Relaxed structures from a DFT study of gaseous BaI2; name: barium diiodide

They can include metastable forms and fragments. An ion may have rearranged or come apart. Learned potentials proposed many of the starting structures.

The neutral form of BaI2 (1 Ba and 2 I atoms, singlet), relaxed in ωB97X-D3(BJ):
3
pbc="F F F"
Ba 0.32 0.641 0.246
I -2.504 0.303 1.302
I 2.184 -0.943 -1.547

The cation of BaI2 (1 Ba and 2 I atoms, charge +1, doublet), relaxed in ωB97X-D3(BJ):
3
pbc="F F F"
Ba 0.879 1.448 0.412
I -1.667 -0.216 0.632
I 0.789 -1.232 -1.044

The anion of BaI2 (1 Ba and 2 I atoms, charge -1, doublet), relaxed in ωB97X-D3(BJ):
3
pbc="F F F"
Ba 0.446 0.857 0.358
I -2.477 0.172 1.188
I 2.031 -1.029 -1.546
